Relaxed structures: amorphous SiO2/HfO2 with an oxide layer of 75% Gd and 25% P

Each slab has the added oxide between SiO2 below and HfO2 above. Learned potentials melted, quenched and relaxed it. DFT then relaxed only its middle, for up to 12 steps.

A slab (Gd6Hf24O110P2Si24), relaxed in r2SCAN:
166
Lattice="10.5 0 0 0 10.5 0 0 0 30" pbc="T T F"
O 4.412 6.795 5.448
O 7.144 5.593 5.549
O 6.762 8.245 5.587
O 9.366 8.758 5.596
O 7.743 0.365 5.782
O 1.712 7.989 5.778
O 9.973 4.476 6.03
O 1.966 5.513 5.984
Si 6.051 6.814 5.963
Si 2.872 6.86 6.168
Si 7.913 9.271 6.176
O 7.751 3.126 6.327
Si 8.308 4.665 6.353
Si 0.274 8.526 6.416
O 5.55 1.588 6.457
Si 7.18 1.645 6.657
Si 0.908 4.649 6.89
O 0.64 10.018 6.907
O 3.124 0.401 7.008
O 1.903 3.441 7.413
Si 4.538 0.977 7.575
O 5.881 6.712 7.575
O 10.245 7.582 7.616
O 8.402 5.485 7.75
O 3.268 7.054 7.746
O 7.734 9.245 7.825
Si 1.796 0.036 7.878
O 4.245 4.676 7.95
O 7.498 1.3 8.235
O 0.429 5.288 8.322
Si 4.544 6.226 8.333
Si 3.195 3.532 8.425
Si 9.655 6.299 8.401
O 5.365 10.351 8.426
O 4.045 2.17 8.533
O 1.057 1.199 8.773
Si 6.973 10.341 8.784
O 2.264 9.379 8.924
O 9.225 6.812 9.829
O 2.411 3.356 9.886
O 4.66 6.464 9.919
Si 1.69 1.902 10.122
O 7.144 9.974 10.338
Si 2.669 9.665 10.465
O 2.719 0.778 10.742
O 8.304 2.545 10.77
O 4.076 8.935 10.836
Si 4.305 7.364 11.22
O 0.53 2.102 11.265
O 1.488 9.013 11.336
Si 9.176 6.822 11.442
O 9.327 0.12 11.53
Si 9.415 1.734 11.547
Si 7.963 9.735 11.753
O 2.899 6.865 11.885
O 8.444 8.196 11.897
O 8.413 5.538 11.961
O 0.22 6.763 11.957
Si 1.508 7.665 12.229
O 5.549 7.273 12.278
Gd 7.429 3.785 12.362
O 5.406 4.658 12.819
O 9.288 2.204 13.12
O 7.169 10.182 13.102
Si 5.59 6.089 13.472
O 1.471 8.217 13.726
Gd 1.007 2.062 13.818
O 2.459 0.488 14.312
O 7.079 5.957 14.326
O 1.581 3.896 14.636
O 4.81 6.899 14.618
O 7.655 3.56 14.685
Gd 5.781 9.06 14.668
Gd 8.238 1.28 15.094
Si 1.65 7.883 15.275
O 10.375 0.959 15.355
P 7.639 4.932 15.38
O 2.323 6.427 15.406
P 3.036 0.044 15.642
O 4.546 0.153 15.591
Si 1.962 4.87 15.848
O 9.009 5.429 15.755
O 2.767 8.977 15.843
O 7.424 9.904 15.967
O 0.308 8.008 16.121
O 6.756 4.836 16.624
O 3.313 4.467 16.657
O 5.813 8.196 16.737
O 2.337 0.754 16.815
Gd 4.825 6.184 16.827
O 0.808 5.015 16.988
O 8.69 1.72 17.199
Hf 9.86 6.617 17.241
Si 7.142 8.964 17.319
Hf 0.026 0.77 17.351
O 8.332 7.883 17.446
O 0.827 2.168 18.561
O 3.46 6.549 18.599
O 6.682 9.916 18.609
O 9.276 10.275 18.563
O 6.024 6.027 18.728
O 0.777 6.966 18.707
O 6.317 2.74 18.794
Gd 2.36 4.522 18.779
O 3.798 9.724 18.794
O 1.195 9.852 18.756
O 3.521 2.658 18.873
Hf 7.34 4.519 18.942
O 9.039 5.674 18.946
Hf 2.665 0.906 19.154
Hf 7.84 1.215 19.155
Hf 2.483 8.192 19.212
O 8.752 3.113 19.518
Hf 4.974 2.773 20.337
Hf 5.292 9.695 20.312
Hf 10.258 9.751 20.331
Hf 10.439 2.625 20.388
Hf 5.002 6.372 20.399
Hf 10.23 6.531 20.378
O 3.972 4.593 20.48
O 9.179 8.135 20.505
O 4.04 0.945 20.625
O 0.842 4.513 20.599
O 9.211 0.974 20.699
O 3.868 8.068 20.653
O 1.323 1.035 20.791
O 6.517 0.977 20.753
O 6.575 4.561 20.788
O 6.342 8.02 20.832
O 1.235 8.088 20.835
O 0.086 2.785 22.433
O 0.085 6.284 22.433
O 0.084 9.784 22.433
O 5.332 2.786 22.457
O 5.331 6.286 22.456
O 5.331 9.785 22.457
O 2.614 2.778 22.642
O 7.859 2.788 22.641
O 2.613 6.28 22.64
O 7.858 6.285 22.641
O 2.614 9.781 22.643
O 7.856 9.786 22.643
Hf 1.499 1.03 22.921
Hf 6.744 1.036 22.938
Hf 1.499 4.529 22.918
Hf 6.744 4.535 22.939
Hf 1.499 8.031 22.918
Hf 6.744 8.034 22.939
Hf 4.079 2.779 24.04
Hf 9.336 2.785 24.021
Hf 4.078 6.28 24.038
Hf 9.336 6.284 24.021
Hf 4.079 9.779 24.04
Hf 9.335 9.784 24.021
O 0.127 1.034 24.389
O 5.374 1.033 24.413
O 0.13 4.531 24.389
O 5.375 4.533 24.414
O 0.128 8.035 24.388
O 5.375 8.031 24.413
O 2.931 1.029 24.461
O 8.188 1.037 24.456
O 2.931 4.53 24.456
O 8.19 4.536 24.457
O 2.931 8.029 24.456
O 8.189 8.034 24.455

A slab (Gd6Hf24O110P2Si24), relaxed in r2SCAN:
166
Lattice="10.5 0 0 0 10.5 0 0 0 30" pbc="T T F"
O 4.008 6.889 5.499
O 0.987 2.714 5.637
O 1.86 5.415 5.625
O 1.375 8.033 5.683
O 0.278 0.039 5.829
O 5.607 4.732 5.869
O 6.736 7.254 5.884
O 9.162 8.438 6.037
Si 2.464 6.873 6.096
O 5.872 1.86 6.22
Si 5.41 6.345 6.193
Si 0.933 4.253 6.258
Si 0.179 8.973 6.336
O 9.908 4.815 6.364
Si 1.073 1.298 6.488
O 6.916 9.828 6.482
O 2.594 0.757 6.71
Si 6.163 3.413 6.686
O 7.766 3.491 6.705
Si 7.649 8.38 6.674
Si 6.219 0.589 7.217
Si 8.824 4.387 7.504
O 2.664 7.051 7.715
O 1.383 4.031 7.788
O 5.21 6.527 7.791
O 4.829 0.07 7.913
O 0.377 8.959 7.934
O 0.527 1.597 8.018
Si 3.307 0.58 8.165
O 5.564 3.476 8.187
O 8.032 5.595 8.184
O 7.292 1.156 8.329
O 7.77 8.082 8.285
Si 3.836 6.4 8.643
O 9.531 3.603 8.745
O 3.392 2.081 8.787
Si 0.557 3.048 8.767
O 3.46 4.846 8.765
Si 4.21 3.451 9.051
O 2.446 10.055 9.127
Si 7.936 6.817 9.258
Si 1.052 9.299 9.347
Si 6.964 0.452 9.866
O 4.172 7.408 9.883
O 6.21 9.487 9.955
O 0.163 10.471 9.979
O 9.247 6.955 10.175
O 0.945 2.975 10.318
O 6.667 6.869 10.26
O 1.028 8.07 10.42
Si 5.563 8.052 10.538
O 4.471 3.516 10.635
O 8.314 0.513 10.742
O 6.064 1.465 10.775
Si 9.744 0.044 11.268
Si 10.192 7.638 11.314
Si 1.042 2.373 11.81
O 9.616 9.073 11.916
O 2.624 1.989 11.972
Si 3.853 3.079 12.038
O 5.273 8.248 12.101
O 10.493 1.186 12.191
Si 6.398 1.792 12.332
O 10.296 6.683 12.58
O 3.252 4.447 12.691
O 7.573 2.783 12.764
O 0.781 3.535 12.942
O 5.021 2.447 12.953
O 6.596 0.381 13.154
Si 2.024 4.279 13.726
Gd 4.934 8.277 14.154
O 1.621 5.665 14.473
O 7.402 5.809 14.641
Gd 9.954 6.22 14.633
Si 6.909 0.06 14.707
Gd 7.661 3.386 14.786
O 2.948 8.705 14.82
O 8.125 9.478 14.79
O 4.85 5.983 14.877
O 2.493 3.343 14.973
O 9.654 4.003 15.213
O 0.5 8.91 15.174
O 5.638 9.902 15.464
O 7.266 1.355 15.636
P 6.214 5.872 15.603
Gd 0.563 2.574 15.938
P 1.875 8.849 15.865
Gd 2.982 5.405 16.311
O 6.237 4.513 16.357
O 6.242 7.162 16.428
Hf 9.277 9.274 16.35
O 10.162 0.574 16.722
O 9.707 7.352 16.679
O 1.922 7.522 16.749
O 2.041 10.035 16.818
O 1.473 4.119 17.148
Gd 6.285 0.655 17.687
O 7.55 9.16 17.835
O 7.607 2.593 18.055
O 4.476 5.471 18.125
O 4.915 2.404 18.256
O 4.88 9.287 18.328
Hf 0.472 7.386 18.418
Hf 6.203 7.739 18.432
O 9.976 9.21 18.38
Hf 0.793 0.269 18.502
O 0.046 2.323 18.531
Hf 6.227 4.021 18.545
O 9.898 5.612 18.549
O 7.073 5.866 18.549
Hf 0.829 4.2 18.992
O 1.89 6.077 19.072
O 2.557 0.831 19.283
O 1.786 8.886 19.265
O 7.608 0.573 19.701
Hf 8.748 2.288 19.755
Hf 3.599 9.417 19.835
Hf 3.817 2.223 19.909
Hf 3.626 5.622 19.899
Hf 8.628 9.368 19.912
O 2.495 3.783 19.979
Hf 8.517 5.823 19.975
O 7.567 3.966 20.116
O 7.412 7.744 20.082
O 4.572 7.483 20.213
O 10.124 0.45 20.303
O 4.968 4.051 20.343
O 9.979 7.492 20.322
O 4.794 0.513 20.451
O 9.996 3.979 20.477
O 3.626 2.254 22.023
O 8.876 2.257 22.012
O 3.626 5.753 22.023
O 8.88 5.759 22.009
O 3.622 9.261 22.024
O 8.876 9.268 22.009
O 0.908 2.258 22.215
O 6.154 2.255 22.217
O 0.908 5.755 22.211
O 6.154 5.758 22.209
O 0.905 9.259 22.216
O 6.152 9.258 22.21
Hf 5.037 0.507 22.506
Hf 10.291 0.51 22.497
Hf 5.04 4.006 22.503
Hf 10.293 4.006 22.494
Hf 5.039 7.507 22.504
Hf 10.295 7.507 22.492
Hf 2.377 2.255 23.609
Hf 7.631 2.256 23.6
Hf 2.377 5.753 23.607
Hf 7.63 5.758 23.594
Hf 2.376 9.256 23.61
Hf 7.629 9.258 23.595
O 1.23 0.508 24.03
O 3.673 0.506 23.985
O 6.484 0.505 24.028
O 8.925 0.51 23.972
O 1.229 4.007 24.03
O 3.674 4.002 23.979
O 6.485 4.01 24.025
O 8.924 4.008 23.965
O 1.232 7.504 24.025
O 3.675 7.505 23.98
O 6.486 7.509 24.023
O 8.927 7.51 23.962

A slab (Gd6Hf24O110P2Si24), relaxed in r2SCAN:
166
Lattice="10.5 0 0 0 10.5 0 0 0 29" pbc="T T F"
O 7.545 0.778 5.019
O 10.329 0.141 5.135
O 1.851 8.677 5.246
O 4.796 1.503 5.362
O 2.276 0.732 5.512
O 6.737 3.185 5.53
O 2.401 5.958 5.464
Si 8.825 0.057 5.747
O 4.416 7.71 5.748
O 8.548 8.969 5.742
Si 6.364 1.635 5.776
Si 1.202 10.078 5.84
O 6.147 5.694 5.942
Si 2.773 7.508 5.9
O 2.776 3.269 6.022
Si 3.366 1.736 6.129
Si 2.027 4.667 6.432
O 0.393 4.509 6.478
Si 6.69 4.343 6.643
O 9.346 6.672 6.683
Si 5.548 6.995 6.704
Si 8.456 7.984 7.008
O 8.212 4.478 7.186
O 6.854 7.806 7.216
O 8.913 0.657 7.279
Si 9.656 5.201 7.294
O 6.475 1.238 7.358
O 0.888 9.844 7.43
O 2.497 7.604 7.499
O 3.584 1.217 7.645
O 5.593 3.934 7.785
O 2.55 5.073 7.92
O 4.798 6.534 8.064
Si 7.773 1.135 8.341
O 9.142 8.653 8.312
Si 3.217 6.475 8.41
Si 0.05 9.358 8.732
O 10.115 5.268 8.841
O 7.705 2.613 9.025
Si 3.995 1.241 9.194
Si 6.228 3.342 9.232
O 7.348 0.047 9.449
O 10.178 0.198 9.595
O 0.912 8.34 9.604
O 4.676 10.329 9.622
O 5.073 2.339 9.694
O 2.625 1.647 9.947
O 2.842 6.65 9.964
Si 10.347 4.862 10.38
Si 6.107 10.12 10.392
O 6.493 4.377 10.455
O 0.835 3.595 10.611
Si 1.582 7.384 10.716
O 6.357 8.612 10.992
Si 1.765 2.31 11.101
O 0.391 6.234 11.057
Si 9.904 0.372 11.213
O 9.018 4.481 11.283
O 0.761 1.219 11.729
O 8.828 1.443 11.7
Si 7.395 4.599 11.792
O 9.806 9.418 11.826
O 6.078 0.275 11.915
O 1.914 8.011 12.097
O 2.558 2.832 12.411
O 7.241 6.05 12.425
Gd 9.005 7.584 12.438
Si 6.202 9.256 12.576
Gd 9.827 2.863 13.022
O 7.294 3.466 12.982
O 4.948 8.728 13.379
O 7.432 8.678 13.439
O 2.71 0.302 13.665
Si 2.577 1.847 13.853
O 0.33 4.953 13.928
O 4.004 6.403 13.952
Gd 2.857 8.582 13.97
Gd 2.681 4.853 14.252
Gd 6.034 6.826 14.381
O 1.126 2.363 14.483
O 3.759 2.735 14.547
O 9.44 6.989 14.487
Si 7.237 3.434 14.71
O 8.832 3.297 14.926
P 0.09 6.117 14.963
O 1.431 6.858 14.979
O 6.293 4.669 15.129
O 6.568 2.225 15.621
O 3.588 9.255 16.03
O 6.034 10.047 16.085
Hf 4.703 3.102 16.349
O 10.298 5.481 16.327
Gd 0.11 2.979 16.429
O 3.04 4.438 16.38
O 5.543 7.66 16.436
P 4.976 9.068 16.601
O 9.25 1.205 16.753
Hf 7.361 0.729 17.095
O 4.097 1.565 17.291
O 1.259 1.457 17.708
O 5.117 4.351 17.835
O 8.468 4.207 18.107
O 4.75 9.451 18.11
O 8.363 9.686 18.075
O 1.033 4.089 18.152
O 8.217 6.734 18.17
O 1.242 9.477 18.16
Hf 2.913 0.326 18.331
Hf 3.067 5.219 18.326
Hf 10.154 0.233 18.374
Hf 10.007 5.6 18.539
Hf 6.537 5.57 18.649
O 1.585 6.605 18.588
O 7.132 1.74 18.686
O 4.449 6.592 18.841
O 9.962 1.798 19.608
Hf 8.22 8.267 19.642
Hf 8.256 3.026 19.715
Hf 1.18 8.21 19.734
Hf 1.312 2.853 19.761
Hf 4.968 8.292 19.825
O 2.672 1.412 19.871
O 9.963 7.1 19.883
O 6.59 7.049 20.002
O 2.807 4.297 20.052
O 3.042 9.189 20.067
O 10.039 9.567 20.122
O 10.006 4.334 20.193
O 6.76 4.357 20.158
O 6.559 9.496 20.194
O 1.269 3.101 21.831
O 4.77 3.1 21.828
O 8.273 3.102 21.826
O 1.262 8.352 21.823
O 4.771 8.351 21.823
O 8.281 8.352 21.823
O 1.269 0.379 22.017
O 4.771 0.376 22.019
O 8.272 0.379 22.015
O 1.268 5.627 22.019
O 4.769 5.625 22.02
O 8.27 5.628 22.015
Hf 3.017 4.511 22.313
Hf 6.52 4.512 22.31
Hf 10.018 4.51 22.311
Hf 3.017 9.765 22.306
Hf 6.523 9.764 22.305
Hf 10.02 9.76 22.308
Hf 1.269 1.845 23.413
Hf 4.771 1.848 23.41
Hf 8.272 1.846 23.408
Hf 1.267 7.099 23.407
Hf 4.77 7.098 23.407
Hf 8.272 7.098 23.406
O 3.02 0.699 23.834
O 6.521 0.699 23.833
O 10.02 0.695 23.836
O 3.02 3.141 23.786
O 6.522 3.14 23.781
O 10.016 3.138 23.784
O 10.017 5.947 23.835
O 3.018 5.952 23.835
O 6.52 5.95 23.833
O 3.016 8.391 23.774
O 6.522 8.391 23.775
O 10.021 8.39 23.786

A slab (Gd6Hf24O110P2Si24), relaxed in r2SCAN:
166
Lattice="10.5 0 0 0 10.5 0 0 0 29" pbc="T T F"
O 3.939 5.173 5.21
O 6.318 6.711 5.188
O 1.421 1.264 5.441
O 8.316 8.392 5.366
O 9.181 1.003 5.508
O 1.202 4.577 5.506
O 3.978 0.631 5.642
O 0.269 9.429 5.642
O 8.992 4.563 5.704
O 10.44 6.802 5.714
O 5.67 9.144 5.674
O 6.534 1.057 5.867
Si 5.37 5.598 5.879
Si 6.825 8.054 5.949
Si 0.126 0.5 6.025
O 6.305 4.277 6.036
Si 2.709 4.539 6.098
Si 9.786 8.22 6.072
Si 10.389 5.257 6.187
Si 5.329 0.082 6.317
Si 2.78 1.459 6.311
O 3.137 3.019 6.396
Si 7.97 1.132 6.589
Si 7.769 4.099 6.694
O 8.038 2.604 7.224
O 4.993 6.322 7.28
O 2.613 5.385 7.482
O 0.086 0.824 7.637
O 7.034 8.044 7.578
O 9.595 8.329 7.688
O 8.042 10.459 7.701
O 2.591 0.856 7.812
O 10.423 5.112 7.821
O 5.168 0.045 7.94
O 7.86 4.992 8.044
Si 3.793 6.082 8.323
Si 8.206 8.943 8.267
Si 1.27 0.757 8.739
Si 9.235 4.966 8.913
O 4.034 2.37 8.955
Si 4.715 0.892 9.255
O 4.403 4.902 9.271
O 3.878 7.366 9.312
O 1.192 9.818 9.502
O 9.822 3.738 9.791
O 8.129 8.722 9.85
O 1.08 1.837 9.907
Si 3.711 3.623 9.921
O 8.943 6.163 9.989
O 6.017 1.385 10.162
O 2.14 4.118 10.15
O 3.82 0.054 10.286
Si 0.729 3.293 10.485
O 6.42 6.844 10.582
Si 4.811 7.216 10.68
Si 7.988 7.301 10.658
O 1.196 7.482 10.962
Si 1.143 9.091 10.959
O 4.352 3.204 11.347
O 4.903 8.643 11.474
Si 5.502 2.049 11.551
O 4.046 6.215 11.687
O 10.283 9.561 11.743
Si 3.946 9.942 11.906
O 2.303 9.643 11.983
O 0.578 3.559 12.056
Gd 1.869 5.924 12.247
O 8.56 7.6 12.168
O 6.71 2.754 12.34
O 4.753 0.892 12.442
Si 9.485 8.76 12.885
O 6.154 5.258 13.563
O 4.017 9.503 13.61
O 8.53 9.88 13.607
Si 6.482 3.677 13.675
O 2.708 7.208 13.749
Gd 4.986 7.18 13.702
Gd 9.968 3.452 13.969
O 0.016 8.203 14.057
O 0.467 5.342 14.263
O 1.716 0.516 14.387
O 6.687 8.434 14.434
O 7.913 3.709 14.458
Hf 2.253 8.93 14.597
O 5.394 3.078 14.722
P 7.455 9.683 14.746
O 6.639 0.446 14.796
Gd 4.539 0.931 14.816
O 0.296 2.255 15.537
Hf 0.007 6.689 15.58
P 1.442 1.286 15.695
O 4.815 6.449 15.773
O 2.749 2.137 15.984
Gd 6.461 5.092 15.973
O 8.511 6.456 15.952
O 3.468 9.766 16
O 8.224 9.564 16.062
O 1.729 7.58 16.175
O 1.261 0.296 16.845
O 10.421 5.525 17.407
Gd 3.37 6.439 17.433
O 4.722 1.223 17.632
O 4.859 4.413 17.568
Hf 3.454 2.932 17.822
O 9.928 8.235 17.752
O 9.426 1.052 17.948
Hf 3.212 10.237 17.935
O 2.207 4.41 18.047
Hf 8.66 6.527 17.957
O 4.156 8.418 18.048
Hf 8.589 9.816 18.012
O 7.294 5.16 18.12
O 7.328 7.928 18.432
O 2.283 1.645 18.74
O 6.914 10.233 19.036
Hf 0.392 1.146 19.234
Hf 0.661 4.891 19.187
O 1.724 9.735 19.181
Hf 5.873 4.536 19.346
O 1.823 6.634 19.306
Hf 5.631 8.396 19.335
Hf 5.831 1.326 19.384
O 6.973 2.874 19.43
Hf 0.612 8.17 19.397
O 10.35 3.059 19.711
O 4.939 6.454 19.704
O 4.414 3.014 19.756
O 9.71 6.422 19.794
O 9.733 9.877 19.845
O 4.479 10.131 19.836
O 0.48 1.236 21.442
O 5.731 1.237 21.444
O 0.481 4.745 21.44
O 5.731 4.742 21.444
O 0.482 8.243 21.441
O 5.731 8.243 21.443
O 3.203 1.246 21.637
O 8.453 1.247 21.637
O 3.204 4.745 21.638
O 8.452 4.746 21.636
O 3.203 8.245 21.637
O 8.454 8.244 21.637
Hf 4.317 2.996 21.93
Hf 9.566 2.997 21.926
Hf 4.318 6.497 21.927
Hf 9.569 6.496 21.924
Hf 4.319 9.995 21.927
Hf 9.569 9.996 21.925
Hf 1.733 1.243 23.026
Hf 6.983 1.243 23.028
Hf 1.732 4.745 23.026
Hf 6.983 4.745 23.028
Hf 1.732 8.244 23.026
Hf 6.984 8.244 23.027
O 0.44 2.997 23.396
O 5.69 2.995 23.401
O 0.439 6.497 23.398
O 5.69 6.499 23.399
O 0.439 9.995 23.398
O 5.69 9.996 23.399
O 8.131 9.994 23.45
O 2.88 2.995 23.454
O 8.131 2.996 23.453
O 2.88 6.494 23.451
O 8.132 6.493 23.452
O 2.88 9.995 23.45

A slab (Gd6Hf24O110P2Si24), relaxed in r2SCAN:
166
Lattice="10.5 0 0 0 10.5 0 0 0 30" pbc="T T F"
O 1.486 5.811 5.446
O 1.448 0.438 5.739
O 2.027 2.975 5.702
O 0.643 8.482 5.802
O 9.312 0.175 6.12
O 3.98 1.221 6.117
O 10.128 4.132 6.199
Si 1.259 4.335 6.159
O 6.756 0.891 6.283
Si 2.407 1.551 6.436
Si 1.515 7.2 6.355
O 5.111 9.277 6.363
Si 0.287 9.986 6.362
O 3.102 7.544 6.569
Si 5.26 0.381 6.688
Si 8.188 0.898 7.095
Si 4.492 8.036 7.247
O 8.543 2.497 7.421
O 7.865 5.227 7.375
O 5.612 6.841 7.442
Si 9.067 4.085 7.454
O 1.867 4.511 7.662
O 0.76 6.857 7.761
O 0.387 9.993 7.985
O 2.063 1.444 8.066
Si 6.961 6.324 8.241
O 5.217 0.581 8.288
O 8.077 10.421 8.44
Si 0.943 5.465 8.582
O 10.018 4.666 8.705
O 7.754 7.709 8.674
O 4.125 8.691 8.703
Si 0.948 0.635 8.986
Si 7.771 9.159 9.416
Si 4.861 9.972 9.397
O 6.382 5.583 9.581
O 0.105 1.808 9.81
O 1.573 5.7 10.011
O 6.283 9.418 9.98
O 1.512 10.178 10.165
O 8.889 9.073 10.595
O 4.008 10.48 10.632
Si 5.822 5.442 11.102
Si 10.145 2.58 11.207
Si 2.663 9.805 11.226
O 8.531 2.494 11.308
O 4.236 5.848 11.308
O 0.014 4.173 11.423
Si 0.723 5.619 11.388
O 10.271 6.93 11.396
O 2.802 8.195 11.398
O 6.234 3.949 11.627
Si 9.537 8.297 11.868
O 6.503 6.574 12.012
Si 3.181 6.789 12.125
Si 7.261 2.848 12.316
O 0.417 1.878 12.49
O 1.88 5.866 12.491
O 2.406 0.106 12.595
O 6.509 1.424 12.607
O 2.911 2.854 12.824
O 6.231 9.203 12.752
O 10.347 9.341 12.844
O 8.441 7.808 12.924
Si 1.969 1.605 12.999
Si 6.845 7.733 13.072
Si 6.591 0.093 13.556
O 7.894 3.498 13.649
O 3.671 7.276 13.599
O 8.182 10.447 13.992
Si 9.593 9.695 14.29
O 6.56 7.246 14.564
O 2.047 1.484 14.694
O 5.68 0.127 14.873
Gd 3.473 3.612 14.875
O 10.352 0.535 15.019
O 5.484 3.22 15.06
P 3.472 6.9 15.123
Gd 9.352 3.065 15.25
Gd 6.803 5.04 15.285
O 4.36 5.649 15.289
O 9.677 8.519 15.343
O 9.264 5.149 15.5
O 2.035 6.505 15.464
P 1.105 0.988 15.843
O 3.971 8.087 15.892
Gd 10.386 6.813 16.437
Gd 6.117 8.45 16.453
Gd 5.687 1.564 16.563
O 0.669 2.258 16.561
O 1.709 10.378 16.637
O 7.714 2.919 16.663
O 3.483 2.688 16.898
O 6.842 6.33 17.047
O 7.181 10.31 17.056
O 4.354 0.284 18.142
O 1.329 8.011 18.194
O 1.287 4.915 18.255
O 9.255 7.616 18.292
Hf 2.505 3.223 18.503
O 9.108 4.774 18.463
O 3.801 4.925 18.519
Hf 2.515 9.796 18.519
O 3.867 8.098 18.585
O 9.242 1.205 18.665
Hf 8.07 3.005 18.665
O 6.759 8.342 18.727
Hf 7.656 6.363 18.846
O 1.99 1.264 18.943
Hf 2.508 6.506 18.898
O 6.547 1.635 18.991
Hf 7.632 10.266 18.957
O 6.646 4.342 19.109
Hf 10.316 8.132 19.93
O 0.975 9.821 19.943
Hf 4.822 0.998 19.959
Hf 10.393 4.779 20.026
Hf 0.186 1.232 20.052
O 1.039 3.12 20.117
Hf 5.018 4.83 20.078
Hf 5.192 8.264 20.087
O 3.974 2.923 20.233
O 1.045 6.486 20.299
O 6.182 6.496 20.269
O 8.981 9.733 20.442
O 6.176 10.06 20.39
O 9.013 3.031 20.51
O 8.978 6.419 20.542
O 3.626 9.891 20.485
O 3.707 6.456 20.56
O 4.89 1.177 22.144
O 10.137 1.186 22.132
O 4.894 4.679 22.142
O 10.139 4.684 22.136
O 4.894 8.171 22.147
O 10.141 8.181 22.137
O 2.363 1.172 22.328
O 7.609 1.187 22.336
O 2.364 4.671 22.33
O 7.612 4.689 22.341
O 2.368 8.171 22.335
O 7.612 8.184 22.339
Hf 3.48 2.923 22.622
Hf 8.725 2.936 22.621
Hf 3.482 6.42 22.625
Hf 8.727 6.435 22.625
Hf 3.48 9.923 22.627
Hf 8.725 9.936 22.619
Hf 0.89 1.174 23.716
Hf 6.141 1.182 23.73
Hf 0.891 4.672 23.72
Hf 6.141 4.682 23.732
Hf 0.892 8.172 23.721
Hf 6.143 8.179 23.734
O 2.039 2.921 24.143
O 4.847 2.931 24.099
O 10.098 2.932 24.092
O 2.036 6.419 24.144
O 4.844 6.423 24.107
O 10.095 6.43 24.098
O 2.035 9.922 24.144
O 4.844 9.929 24.105
O 7.287 9.933 24.149
O 10.094 9.935 24.09
O 7.29 2.933 24.152
O 7.289 6.435 24.158
